Relaxed structures from a DFT study of an adlayer of Cp on Si-terminated C54-TiSi2(111)

They can include metastable forms and reference structures, such as a clean host or a free molecule. Learned potentials proposed many of the starting structures, and made any amorphous part.

A slab (C40H40Si64Ti32), relaxed in rev-vdW-DF2 with the first 40 atoms held:
176
Lattice="13.9682 0 0 -5.9337 13.0041 0 0 0 25" pbc="T T F"
Si 10.981 0.555 6
Si 1.509 2.181 6
Si 6.006 3.806 6
Si 10.502 5.432 6
Si 1.03 7.057 6
Si 5.526 8.683 6
Si -3.946 10.308 6
Si 0.551 11.934 6
Si 8.08 1.548 6.934
Si -1.392 3.174 6.934
Si 3.104 4.799 6.934
Si 7.601 6.425 6.934
Si -1.871 8.05 6.934
Si 2.625 9.676 6.934
Si 7.122 11.301 6.934
Si -2.35 12.927 6.934
Ti 13.449 0.798 7.256
Ti 3.977 2.423 7.256
Ti 8.473 4.049 7.256
Ti -0.999 5.674 7.256
Ti 3.498 7.3 7.256
Ti 7.994 8.925 7.256
Ti -1.478 10.551 7.256
Ti 3.019 12.176 7.256
Ti 6.051 0.165 8.19
Ti 10.548 1.791 8.19
Ti 1.076 3.416 8.19
Ti 5.572 5.042 8.19
Ti 10.068 6.667 8.19
Ti 0.597 8.293 8.19
Ti 5.093 9.918 8.19
Ti -4.379 11.544 8.19
Si 1.948 1.04 8.512
Si 6.445 2.666 8.512
Si 10.941 4.291 8.512
Si 1.469 5.917 8.512
Si 5.965 7.542 8.512
Si -3.506 9.168 8.512
Si 0.99 10.793 8.512
Si 5.486 12.419 8.512
Si 8.501 0.453 9.454
Si 12.997 2.079 9.454
Si 3.525 3.704 9.454
Si 8.022 5.33 9.454
Si -1.45 6.955 9.454
Si 3.046 8.581 9.454
Si 7.543 10.206 9.454
Si -1.929 11.832 9.454
Si 4.353 1.284 9.733
Si 8.849 2.909 9.733
Si -0.623 4.534 9.733
Si 3.874 6.16 9.734
Si 8.37 7.786 9.733
Si -1.102 9.411 9.733
Si 3.394 11.037 9.733
Si 7.891 12.662 9.734
Si 10.909 0.662 10.589
Si 1.436 2.289 10.589
Si 5.932 3.913 10.589
Si 10.429 5.539 10.589
Si 0.957 7.165 10.588
Si 5.453 8.79 10.589
Si -4.019 10.416 10.59
Si 0.478 12.041 10.588
Ti 6.84 1.513 11.149
Ti 11.337 3.139 11.149
Ti 6.361 6.391 11.149
Ti -3.111 8.015 11.148
Ti 1.386 9.641 11.149
Ti -3.59 12.893 11.149
Ti 1.865 4.765 11.15
Ti 5.883 11.267 11.15
Ti 13.351 0.851 11.919
Ti 3.878 2.477 11.918
Ti 8.373 4.102 11.919
Ti -1.097 5.728 11.918
Ti 3.4 7.353 11.919
Ti 7.895 8.979 11.918
Ti -1.579 10.604 11.918
Ti 2.92 12.23 11.919
Si 4.833 0.094 12.26
Si 9.33 1.72 12.259
Si -0.142 3.347 12.26
Si 4.356 4.971 12.261
Si 8.851 6.596 12.259
Si -0.622 8.223 12.258
Si 3.875 9.849 12.26
Si 8.373 11.473 12.262
Si 11.108 0.244 13.121
Si 1.636 1.871 13.122
Si 6.131 3.489 13.122
Si 10.628 5.117 13.12
Si 1.156 6.748 13.12
Si 5.653 8.373 13.121
Si -3.82 9.991 13.123
Si 0.676 11.619 13.119
H 0.518 0.491 14.841
H 5.039 2.082 14.836
H 9.549 3.703 14.832
H 0.062 5.359 14.843
H 4.54 6.99 14.839
H 9.057 8.582 14.834
H -0.402 10.202 14.83
H 4.077 11.859 14.844
C 1.355 1.199 14.966
H 7.628 1.381 15.001
C 5.861 2.807 14.964
H 12.144 3.031 15.011
C 10.362 4.437 14.964
H 2.646 4.643 15.008
C 0.888 6.079 14.967
H 7.117 6.247 14.999
C 5.374 7.701 14.965
H -2.323 7.881 14.998
C -4.09 9.307 14.964
H 2.195 9.534 15.007
C 0.41 10.937 14.962
H 6.66 11.138 15.008
C 4.905 12.577 14.967
H -2.841 12.742 15.001
C 2.638 0.627 15.432
C 7.154 2.259 15.434
C 11.659 3.905 15.44
C 2.178 5.526 15.437
C 6.658 7.133 15.433
C -2.797 8.759 15.432
C 1.708 10.406 15.437
C 6.193 12.021 15.438
H 9.69 1.344 15.81
H 0.231 2.985 15.814
H 4.698 4.565 15.814
H 9.174 6.182 15.805
H -0.263 7.849 15.809
H 4.241 9.48 15.816
H 8.715 11.064 15.817
H -0.781 12.679 15.805
C 10.572 0.713 15.868
C 1.105 2.341 15.868
C 5.584 3.94 15.87
C 10.067 5.568 15.867
C 0.62 7.219 15.867
C 5.117 8.84 15.87
C -4.367 10.438 15.872
C 0.114 12.066 15.866
C 3.102 1.391 16.468
C 7.599 3.028 16.474
C -1.879 4.681 16.481
C 2.629 6.297 16.474
C 7.118 7.896 16.471
C -2.352 9.527 16.473
C 2.138 11.182 16.479
C 6.645 12.791 16.474
C 11.617 0.836 16.739
C 2.154 2.45 16.737
C 6.628 4.067 16.743
C 11.105 5.709 16.744
C 1.665 7.344 16.738
C 6.165 8.951 16.741
C -3.322 10.565 16.744
C 1.152 12.208 16.743
H 4.036 1.247 17.013
H 8.533 2.901 17.021
H -0.945 4.566 17.032
H 3.563 6.166 17.02
H 8.052 7.755 17.016
H -1.417 9.399 17.019
H 3.073 11.068 17.029
H 7.579 12.659 17.021
H 11.728 1.608 17.499
H 2.277 3.22 17.497
H 6.732 4.837 17.507
H -2.772 6.48 17.507
H 1.775 8.116 17.498
H 6.283 9.72 17.503
H -3.218 11.333 17.509
H 1.243 12.979 17.507

A slab (C40H40Si64Ti32), relaxed in rev-vdW-DF2 with the first 40 atoms held:
176
Lattice="13.9682 0 0 -5.9337 13.0041 0 0 0 25" pbc="T T F"
Si 10.981 0.555 6
Si 1.509 2.181 6
Si 6.006 3.806 6
Si 10.502 5.432 6
Si 1.03 7.057 6
Si 5.526 8.683 6
Si -3.946 10.308 6
Si 0.551 11.934 6
Si 8.08 1.548 6.934
Si -1.392 3.174 6.934
Si 3.104 4.799 6.934
Si 7.601 6.425 6.934
Si -1.871 8.05 6.934
Si 2.625 9.676 6.934
Si 7.122 11.301 6.934
Si -2.35 12.927 6.934
Ti 13.449 0.798 7.256
Ti 3.977 2.423 7.256
Ti 8.473 4.049 7.256
Ti -0.999 5.674 7.256
Ti 3.498 7.3 7.256
Ti 7.994 8.925 7.256
Ti -1.478 10.551 7.256
Ti 3.019 12.176 7.256
Ti 6.051 0.165 8.19
Ti 10.548 1.791 8.19
Ti 1.076 3.416 8.19
Ti 5.572 5.042 8.19
Ti 10.068 6.667 8.19
Ti 0.597 8.293 8.19
Ti 5.093 9.918 8.19
Ti -4.379 11.544 8.19
Si 1.948 1.04 8.512
Si 6.445 2.666 8.512
Si 10.941 4.291 8.512
Si 1.469 5.917 8.512
Si 5.965 7.542 8.512
Si -3.506 9.168 8.512
Si 0.99 10.793 8.512
Si 5.486 12.419 8.512
Si 8.505 0.459 9.446
Si 3.53 3.708 9.444
Si 8.037 5.34 9.446
Si -1.451 6.959 9.448
Si 3.053 8.589 9.444
Si 7.539 10.209 9.446
Si -1.931 11.836 9.443
Si 13.005 2.087 9.453
Si 4.352 1.292 9.74
Si 8.844 2.915 9.712
Si 3.867 6.166 9.71
Si 8.376 7.794 9.743
Si -1.106 9.413 9.722
Si 7.894 12.665 9.734
Si -0.619 4.551 9.76
Si 3.398 11.053 9.752
Si 10.934 0.66 10.568
Si 1.479 2.282 10.606
Si 5.95 3.912 10.561
Si 10.46 5.54 10.617
Si 0.973 7.159 10.584
Si 5.469 8.786 10.6
Si -4.026 10.409 10.584
Si 0.51 12.035 10.602
Ti 6.821 1.512 11.096
Ti 11.334 3.132 11.141
Ti 1.853 4.761 11.1
Ti 6.358 6.383 11.13
Ti -3.124 8.024 11.125
Ti 1.382 9.635 11.121
Ti 5.88 11.268 11.12
Ti -3.595 12.881 11.119
Ti 13.339 0.824 11.936
Ti 8.368 4.114 11.893
Ti 3.374 7.351 11.892
Ti -1.615 10.588 11.915
Ti 3.918 2.462 11.998
Ti 7.865 8.952 11.958
Ti 2.919 12.204 12.033
Si 9.267 1.762 12.143
Si 4.292 5.013 12.138
Ti -1.077 5.687 12.051
Si 4.867 0.048 12.233
Si -0.648 8.235 12.168
Si 8.351 11.461 12.231
Si -0.076 3.282 12.258
Si 8.893 6.581 12.26
Si 3.912 9.802 12.252
Si 11.049 0.269 13.027
Si 6.131 3.565 13.011
Si 1.661 1.709 13.143
Si 1.155 6.739 13.066
Si -3.851 9.986 13.123
Si 0.64 11.505 13.149
Si 10.6 5.013 13.179
Si 5.622 8.245 13.176
H 4.202 2.126 14.134
H 3.112 11.881 14.15
H -0.823 5.422 14.282
C 5.085 2.736 14.483
C 4.029 12.468 14.483
C 0.168 5.881 14.567
H 8.718 8.609 14.728
H -0.625 10.058 14.726
H -3.819 12.913 14.678
H 13.41 0.217 14.843
H 6.632 1.099 14.777
H 9.257 3.686 14.838
H 1.434 4.007 14.802
H 4.521 6.711 14.785
H 5.524 10.78 14.8
C 9.561 9.297 14.907
C 0.213 10.743 14.936
C 1.629 0.863 14.955
H 11.764 2.65 15.017
C 10.173 4.279 14.986
H 7.129 6.059 14.98
C 5.322 7.438 14.987
H 1.956 9.285 15.021
H -2.705 7.816 15.123
H 8.898 1.344 15.189
C 6.181 2.011 15.157
H 3.99 4.598 15.172
C 1.159 4.987 15.187
C 5.054 11.676 15.198
H -0.547 7.91 15.313
C 9.64 0.577 15.399
C 0.217 0.764 15.384
C 11.396 3.584 15.435
C 4.786 3.881 15.361
C 6.622 6.902 15.446
C 0.108 7.056 15.463
C -3.161 8.741 15.468
C 1.462 10.148 15.463
H 8.415 11.142 15.582
C -4.677 10.507 15.704
C 10.083 5.479 15.842
H 9.286 6.216 15.784
H -0.98 12.484 15.79
C 5 8.514 15.945
H 4.088 9.104 15.919
C -0.094 11.854 15.862
C 2.289 1.615 16.046
H 3.355 1.823 16.114
C 6.529 2.716 16.284
C 1.673 5.611 16.297
C 5.667 3.862 16.413
C -1.98 4.342 16.411
C -2.71 9.591 16.444
C 5.325 12.297 16.389
C 10.426 0.464 16.514
C 0.057 1.462 16.548
C 1.03 6.885 16.466
C 7.044 7.647 16.514
C 1.871 10.887 16.539
C -3.646 10.683 16.589
C 11.18 5.511 16.661
C 6.041 8.644 16.822
C 0.908 11.939 16.787
H -1.025 4.13 16.891
H 2.455 5.211 16.943
C 1.345 1.975 16.965
H 7.345 2.465 16.962
H -1.786 9.484 17.013
H 13.088 1.606 17.083
H 7.984 7.531 17.054
H 2.788 10.738 17.11
H 6.08 11.982 17.109
H 5.734 4.614 17.198
H 1.26 7.612 17.243
H 10.444 1.164 17.349
H -3.538 11.516 17.284
H -2.544 6.302 17.37
H 6.118 9.378 17.623
H 0.986 12.682 17.58
H 1.525 2.549 17.873

A slab (C45H45Si64Ti32), relaxed in rev-vdW-DF2 with the first 40 atoms held:
186
Lattice="13.9682 0 0 -5.9337 13.0041 0 0 0 25" pbc="T T F"
Si 10.981 0.555 6
Si 1.509 2.181 6
Si 6.006 3.806 6
Si 10.502 5.432 6
Si 1.03 7.057 6
Si 5.526 8.683 6
Si -3.946 10.308 6
Si 0.551 11.934 6
Si 8.08 1.548 6.934
Si -1.392 3.174 6.934
Si 3.104 4.799 6.934
Si 7.601 6.425 6.934
Si -1.871 8.05 6.934
Si 2.625 9.676 6.934
Si 7.122 11.301 6.934
Si -2.35 12.927 6.934
Ti 13.449 0.798 7.256
Ti 3.977 2.423 7.256
Ti 8.473 4.049 7.256
Ti -0.999 5.674 7.256
Ti 3.498 7.3 7.256
Ti 7.994 8.925 7.256
Ti -1.478 10.551 7.256
Ti 3.019 12.176 7.256
Ti 6.051 0.165 8.19
Ti 10.548 1.791 8.19
Ti 1.076 3.416 8.19
Ti 5.572 5.042 8.19
Ti 10.068 6.667 8.19
Ti 0.597 8.293 8.19
Ti 5.093 9.918 8.19
Ti -4.379 11.544 8.19
Si 1.948 1.04 8.512
Si 6.445 2.666 8.512
Si 10.941 4.291 8.512
Si 1.469 5.917 8.512
Si 5.965 7.542 8.512
Si -3.506 9.168 8.512
Si 0.99 10.793 8.512
Si 5.486 12.419 8.512
Si 8.489 0.452 9.444
Si 13.003 2.076 9.446
Si 8.002 5.324 9.441
Si 3.027 8.572 9.45
Si 3.497 3.712 9.493
Si -1.453 6.955 9.461
Si 7.546 10.208 9.455
Si -1.934 11.823 9.459
Si 4.338 1.272 9.737
Si 8.836 2.919 9.718
Si -0.622 4.535 9.735
Si 8.35 7.78 9.734
Si -1.103 9.409 9.733
Si 3.387 11.027 9.726
Si 7.892 12.668 9.723
Si 3.873 6.153 9.768
Si 5.911 3.866 10.498
Si 10.906 0.65 10.563
Si 1.435 2.3 10.602
Si 10.469 5.56 10.564
Si 0.931 7.146 10.595
Si 5.49 8.811 10.594
Si -4.04 10.424 10.583
Si 0.478 12.026 10.591
Ti 6.816 1.507 11.099
Ti 11.329 3.12 11.113
Ti 5.876 11.307 11.149
Ti 1.887 4.793 11.25
Ti 6.325 6.347 11.153
Ti -3.142 8.055 11.15
Ti 1.38 9.623 11.162
Ti -3.583 12.892 11.17
Ti 13.332 0.876 11.884
Ti 3.901 2.498 11.922
Ti 8.414 4.091 11.946
Ti -1.065 5.719 11.93
Ti 3.378 7.394 11.888
Ti 7.927 9.023 11.914
Ti -1.575 10.619 11.902
Ti 2.932 12.235 11.891
Si 9.3 1.701 12.161
Si 8.787 6.628 12.203
Si -0.676 8.244 12.249
Si 3.863 9.877 12.224
Si 8.343 11.529 12.226
Si 4.851 0.096 12.267
Si -0.139 3.331 12.288
Si 6.078 3.602 12.834
Si 10.573 5.009 12.898
Si 4.067 5.054 12.897
Si 5.616 8.211 12.937
Si 11.101 0.411 13.134
Si 1.645 1.829 13.117
Si 1.09 6.785 13.135
Si -3.818 10.118 13.133
Si 0.713 11.611 13.119
H 8.479 3.404 13.929
H 7.601 9.596 13.903
H -1.067 5.455 14.107
C 7.421 3.511 14.344
C -2.165 5.409 14.348
C 6.807 8.909 14.35
H 6.899 1.286 14.474
H 1.078 0.132 14.695
H -2.601 7.571 14.709
C 4.403 5.344 14.816
H 5.518 5.258 14.759
H 2.491 9.493 14.836
C 1.649 1.051 14.937
H 11.662 3.196 14.912
H 8.198 7.219 14.9
H -0.097 10.255 14.938
H 5.298 10.511 14.919
H 3.715 0.096 14.959
C 6.964 2.243 14.986
C -2.759 6.554 15.04
H 9.711 8.727 15.048
C 0.747 10.957 14.999
H 4.312 12.164 14.96
C 10.856 0.082 15.058
C 11.361 4.221 15.121
H 1.301 4.303 15.093
C 1.197 6.581 15.072
C -3.852 9.752 15.091
H 2.279 6.785 15.226
C 7.43 7.907 15.241
H 7.725 5.523 15.329
H 4.484 7.597 15.258
C 5.927 9.697 15.258
C 2.059 10.357 15.341
C 7.396 4.499 15.436
C 2.995 0.731 15.473
H 3.94 3.223 15.489
C 0.883 5.204 15.535
H -1.661 9.244 15.466
H 6.992 12.258 15.535
H 9.084 1.417 15.585
C 4.249 6.596 15.613
C 3.969 4.278 15.746
H 8.188 10.766 15.748
C 10.081 1.072 15.847
C -2.525 9.837 15.754
C 6.167 12.892 15.843
H 0.001 2.256 15.934
C -4.711 10.646 15.897
C 1.009 1.856 16
C 0.412 7.455 15.981
H 0.46 8.539 15.982
C 0.569 12.043 15.987
H -0.312 12.679 16.038
C 10.546 4.664 16.139
C 10.457 6.097 16.092
C 6.666 2.509 16.293
C 2.595 11.051 16.388
C 6.964 8.08 16.509
C 6.025 9.182 16.517
C 6.952 3.894 16.577
C 0.05 5.279 16.613
C 3.112 1.285 16.713
H 9.878 6.718 16.776
C -2.606 10.707 16.799
C 1.675 12.098 16.785
H 10.027 4.029 16.851
C 3.894 6.263 16.888
C -0.237 6.671 16.89
H 3.556 10.859 16.864
C -3.966 11.204 16.892
C 12.04 0.656 16.966
C 10.781 1.375 16.977
H 6.287 1.789 17.015
C 1.883 1.984 17.039
C 3.693 4.834 16.962
H -0.343 4.434 17.179
H 3.98 1.217 17.369
H 7.238 7.487 17.381
H 5.479 9.53 17.393
H 6.815 4.378 17.544
H -1.787 10.984 17.463
H -4.329 11.906 17.642
H 1.861 12.811 17.586
H 12.817 0.738 17.726
H -0.871 7.03 17.7
H 3.745 6.964 17.71
H 10.452 2.038 17.777
H 3.369 4.298 17.852
H 1.698 2.532 17.962

A slab (C45H45Si64Ti32), relaxed in rev-vdW-DF2 with the first 40 atoms held:
186
Lattice="13.9682 0 0 -5.9337 13.0041 0 0 0 25" pbc="T T F"
Si 10.981 0.555 6
Si 1.509 2.181 6
Si 6.006 3.806 6
Si 10.502 5.432 6
Si 1.03 7.057 6
Si 5.526 8.683 6
Si -3.946 10.308 6
Si 0.551 11.934 6
Si 8.08 1.548 6.934
Si -1.392 3.174 6.934
Si 3.104 4.799 6.934
Si 7.601 6.425 6.934
Si -1.871 8.05 6.934
Si 2.625 9.676 6.934
Si 7.122 11.301 6.934
Si -2.35 12.927 6.934
Ti 13.449 0.798 7.256
Ti 3.977 2.423 7.256
Ti 8.473 4.049 7.256
Ti -0.999 5.674 7.256
Ti 3.498 7.3 7.256
Ti 7.994 8.925 7.256
Ti -1.478 10.551 7.256
Ti 3.019 12.176 7.256
Ti 6.051 0.165 8.19
Ti 10.548 1.791 8.19
Ti 1.076 3.416 8.19
Ti 5.572 5.042 8.19
Ti 10.068 6.667 8.19
Ti 0.597 8.293 8.19
Ti 5.093 9.918 8.19
Ti -4.379 11.544 8.19
Si 1.948 1.04 8.512
Si 6.445 2.666 8.512
Si 10.941 4.291 8.512
Si 1.469 5.917 8.512
Si 5.965 7.542 8.512
Si -3.506 9.168 8.512
Si 0.99 10.793 8.512
Si 5.486 12.419 8.512
Si 8.488 0.454 9.445
Si 13.002 2.077 9.445
Si 8.002 5.324 9.442
Si 3.027 8.574 9.45
Si 3.496 3.714 9.493
Si -1.453 6.956 9.461
Si 7.546 10.209 9.455
Si -1.934 11.825 9.459
Si 4.338 1.275 9.737
Si 8.836 2.92 9.719
Si -0.622 4.537 9.735
Si 8.35 7.781 9.735
Si -1.104 9.411 9.733
Si 3.386 11.029 9.726
Si 7.892 12.67 9.724
Si 3.873 6.155 9.768
Si 5.908 3.866 10.494
Si 10.905 0.651 10.564
Si 1.433 2.303 10.601
Si 10.468 5.562 10.565
Si 0.931 7.147 10.594
Si 5.49 8.812 10.592
Si -4.041 10.426 10.582
Si 0.477 12.028 10.59
Ti 6.815 1.509 11.103
Ti 11.328 3.123 11.115
Ti -3.143 8.058 11.148
Ti 5.876 11.308 11.149
Ti 6.324 6.346 11.156
Ti 1.38 9.626 11.165
Ti -3.583 12.895 11.173
Ti 1.887 4.796 11.254
Ti 13.329 0.879 11.884
Ti 3.899 2.504 11.921
Ti 8.415 4.094 11.946
Ti -1.066 5.725 11.929
Ti 3.377 7.398 11.886
Ti 7.928 9.026 11.914
Ti -1.576 10.625 11.9
Ti 2.932 12.238 11.892
Si 9.299 1.704 12.162
Si 8.787 6.632 12.209
Si -0.679 8.252 12.246
Si 3.861 9.881 12.222
Si 8.341 11.534 12.226
Si 4.846 0.102 12.267
Si -0.145 3.337 12.288
Si 6.074 3.628 12.829
Si 10.573 5.011 12.899
Si 4.063 5.064 12.905
Si 5.615 8.216 12.933
Si 11.101 0.42 13.141
Si 1.641 1.845 13.115
Si 1.088 6.798 13.133
Si -3.816 10.128 13.135
Si 0.708 11.626 13.119
H 8.466 3.394 13.93
H 7.603 9.603 13.894
H -1.064 5.475 14.102
C 7.411 3.524 14.344
C -2.164 5.447 14.34
C 6.799 8.93 14.343
H 6.84 1.311 14.481
H 1.068 0.155 14.693
H -2.578 7.618 14.662
H 5.511 5.271 14.772
C 4.396 5.363 14.824
C 1.627 1.08 14.938
H 11.64 3.244 14.942
H 8.175 7.242 14.932
H 2.5 9.545 14.857
H -0.102 10.266 14.932
H 5.298 10.553 14.87
H 3.701 0.145 14.989
C 6.925 2.269 14.99
C -2.746 6.608 15.013
C 0.731 10.981 15.002
H 4.299 12.188 14.974
C 10.834 0.113 15.067
H 1.282 4.326 15.102
C 11.349 4.276 15.133
C 1.192 6.605 15.07
H 9.7 8.752 15.058
C -3.866 9.779 15.096
H 2.276 6.804 15.223
C 5.916 9.738 15.229
H 7.755 5.532 15.32
H 4.484 7.619 15.252
C 7.408 7.939 15.256
C 7.403 4.517 15.431
C 2.049 10.402 15.356
C 2.969 0.772 15.494
H 9.035 1.436 15.533
H 3.917 3.249 15.508
C 0.871 5.232 15.54
H -1.682 9.278 15.531
C 4.244 6.621 15.613
H 6.965 12.313 15.611
H 8.16 10.804 15.69
C 10.031 1.108 15.821
C 3.953 4.306 15.759
C -2.555 9.873 15.789
H -0.044 2.274 15.91
C -4.745 10.681 15.871
C 6.127 12.946 15.885
C 0.967 1.884 15.99
C 0.414 7.487 15.976
H 0.47 8.571 15.972
C 0.527 12.066 15.986
H -0.365 12.686 16.03
C 10.542 4.745 16.145
C 10.468 6.178 16.074
C 6.627 2.547 16.294
C 2.565 11.108 16.406
C 6.931 8.136 16.516
C 5.999 9.243 16.497
C 6.941 3.926 16.574
C 0.04 5.317 16.62
C 3.064 1.331 16.734
H 9.899 6.816 16.751
C -2.663 10.753 16.823
C 1.625 12.141 16.792
H 10.018 4.128 16.87
C 3.882 6.298 16.889
C -0.237 6.712 16.891
H 3.526 10.935 16.89
C -4.025 11.25 16.878
C 11.967 0.729 16.992
C 10.7 1.436 16.962
H 6.227 1.839 17.017
C 1.825 2.021 17.04
C 3.674 4.87 16.97
H -0.356 4.478 17.191
H 3.924 1.273 17.401
H 7.195 7.556 17.401
H 5.448 9.611 17.363
H 6.81 4.418 17.537
H -1.861 11.037 17.505
H -4.406 11.961 17.611
H 1.792 12.859 17.594
H 10.345 2.106 17.745
H 3.733 7.005 17.706
H -0.867 7.08 17.701
H 12.725 0.829 17.769
H 3.341 4.341 17.862
H 1.625 2.572 17.959

A slab (C45H45Si64Ti32), relaxed in rev-vdW-DF2 with the first 40 atoms held:
186
Lattice="13.9682 0 0 -5.9337 13.0041 0 0 0 25" pbc="T T F"
Si 10.981 0.555 6
Si 1.509 2.181 6
Si 6.006 3.806 6
Si 10.502 5.432 6
Si 1.03 7.057 6
Si 5.526 8.683 6
Si -3.946 10.308 6
Si 0.551 11.934 6
Si 8.08 1.548 6.934
Si -1.392 3.174 6.934
Si 3.104 4.799 6.934
Si 7.601 6.425 6.934
Si -1.871 8.05 6.934
Si 2.625 9.676 6.934
Si 7.122 11.301 6.934
Si -2.35 12.927 6.934
Ti 13.449 0.798 7.256
Ti 3.977 2.423 7.256
Ti 8.473 4.049 7.256
Ti -0.999 5.674 7.256
Ti 3.498 7.3 7.256
Ti 7.994 8.925 7.256
Ti -1.478 10.551 7.256
Ti 3.019 12.176 7.256
Ti 6.051 0.165 8.19
Ti 10.548 1.791 8.19
Ti 1.076 3.416 8.19
Ti 5.572 5.042 8.19
Ti 10.068 6.667 8.19
Ti 0.597 8.293 8.19
Ti 5.093 9.918 8.19
Ti -4.379 11.544 8.19
Si 1.948 1.04 8.512
Si 6.445 2.666 8.512
Si 10.941 4.291 8.512
Si 1.469 5.917 8.512
Si 5.965 7.542 8.512
Si -3.506 9.168 8.512
Si 0.99 10.793 8.512
Si 5.486 12.419 8.512
Si 12.997 2.079 9.448
Si 8.003 5.323 9.444
Si 3.034 8.575 9.442
Si 8.493 0.454 9.453
Si 3.489 3.711 9.496
Si -1.458 6.962 9.463
Si 7.543 10.213 9.453
Si -1.945 11.824 9.456
Si 4.337 1.269 9.741
Si 8.835 2.92 9.719
Si -0.622 4.537 9.735
Si 8.35 7.78 9.735
Si -1.108 9.418 9.724
Si 3.382 11.031 9.724
Si 7.89 12.676 9.727
Si 3.873 6.151 9.768
Si 5.89 3.87 10.478
Si 10.893 0.653 10.576
Si 1.425 2.302 10.601
Si 10.464 5.567 10.565
Si 0.939 7.134 10.574
Si 5.502 8.809 10.581
Si -4.057 10.43 10.577
Si 0.513 12.037 10.621
Ti 6.81 1.528 11.102
Ti 11.321 3.129 11.12
Ti -3.153 8.068 11.149
Ti 5.861 11.309 11.143
Ti 6.321 6.339 11.164
Ti 1.382 9.615 11.154
Ti -3.588 12.898 11.182
Ti 1.888 4.793 11.266
Ti 13.309 0.888 11.891
Ti 3.913 2.511 11.92
Ti 8.431 4.106 11.941
Ti -1.063 5.728 11.927
Ti 3.393 7.403 11.876
Ti 7.933 9.032 11.912
Ti -1.589 10.614 11.897
Ti 2.962 12.242 11.899
Si 4.842 0.112 12.241
Si 9.287 1.709 12.174
Si 8.779 6.644 12.226
Si -0.703 8.244 12.214
Si 3.853 9.874 12.183
Si 8.321 11.552 12.223
Si -0.156 3.347 12.291
Si 6.077 3.719 12.805
Si 10.579 5.042 12.902
Si 4.061 5.09 12.923
Si 5.639 8.239 12.924
Si 0.603 11.421 13.032
Si 1.642 1.894 13.11
Si 1.089 6.811 13.084
Si -3.83 10.174 13.123
Si 11.092 0.407 13.19
H 8.46 3.414 13.915
H 7.727 9.566 13.861
H -1.062 5.531 14.101
C 7.408 3.581 14.326
C -2.162 5.498 14.344
C 6.852 8.978 14.305
H 6.724 1.417 14.427
H 2.241 12.673 14.396
H -2.566 7.68 14.643
H 5.46 10.728 14.603
H 1.085 0.256 14.736
H 3.208 10.164 14.741
C 1.608 11.803 14.696
C 4.404 5.445 14.838
H 5.518 5.354 14.778
C 1.631 1.197 14.954
C 6.886 2.344 14.968
H 11.651 3.305 14.988
C -2.739 6.673 15.002
C 1.194 6.817 15.017
C 10.853 0.147 15.145
H 3.708 0.277 15.078
H 8.118 7.295 15.104
H 9.809 8.838 15.091
C -3.837 9.895 15.086
C 5.97 9.894 15.069
H 4.415 12.164 15.145
C 11.369 4.341 15.169
H 2.275 7.02 15.173
H 4.484 7.712 15.219
H 7.847 5.562 15.311
C 7.357 8.036 15.323
C 2.435 10.708 15.279
H 1.243 4.569 15.41
C 7.446 4.565 15.419
H -1.587 9.648 15.415
C 2.961 0.914 15.548
H 0.415 8.899 15.491
H 8.949 1.349 15.583
H 3.935 3.347 15.566
C 4.245 6.721 15.599
C 0.83 5.538 15.679
C 0.383 7.839 15.722
C -2.514 10.121 15.73
H 8.126 10.785 15.709
H 7.047 12.546 15.713
H -0.094 12.932 15.736
C 3.964 4.408 15.796
C 0.681 12.174 15.81
C 9.968 1.099 15.87
H -0.067 2.416 15.854
C -4.768 10.744 15.864
C 12.096 0.123 15.959
C 0.943 2.03 15.966
C 10.493 6.26 16.082
C 10.575 4.828 16.182
C 6.619 2.614 16.28
C 5.934 9.49 16.373
C 6.808 8.348 16.532
C 6.985 3.98 16.565
C 2.052 10.497 16.566
C -0.034 5.806 16.7
C -0.312 7.229 16.725
C 3.021 1.499 16.777
H 9.935 6.908 16.759
C -2.675 11.006 16.753
C -4.071 11.386 16.842
H 10.064 4.224 16.926
C 3.88 6.424 16.88
C 0.956 11.392 16.888
C 11.935 0.938 17.039
C 10.61 1.524 16.993
H 6.208 1.912 17.004
C 1.773 2.195 17.034
C 3.677 4.997 16.993
H 2.468 9.749 17.24
H 5.351 9.96 17.166
H -0.467 5.072 17.38
H -0.988 7.724 17.423
H -1.885 11.388 17.397
H 3.865 1.463 17.467
H 6.889 4.466 17.536
H 6.99 7.825 17.471
H -4.489 12.079 17.572
H 3.732 7.146 17.684
H 12.68 1.127 17.811
H 10.192 2.182 17.754
H 0.438 11.417 17.846
H 1.548 2.768 17.934
H 3.345 4.486 17.896
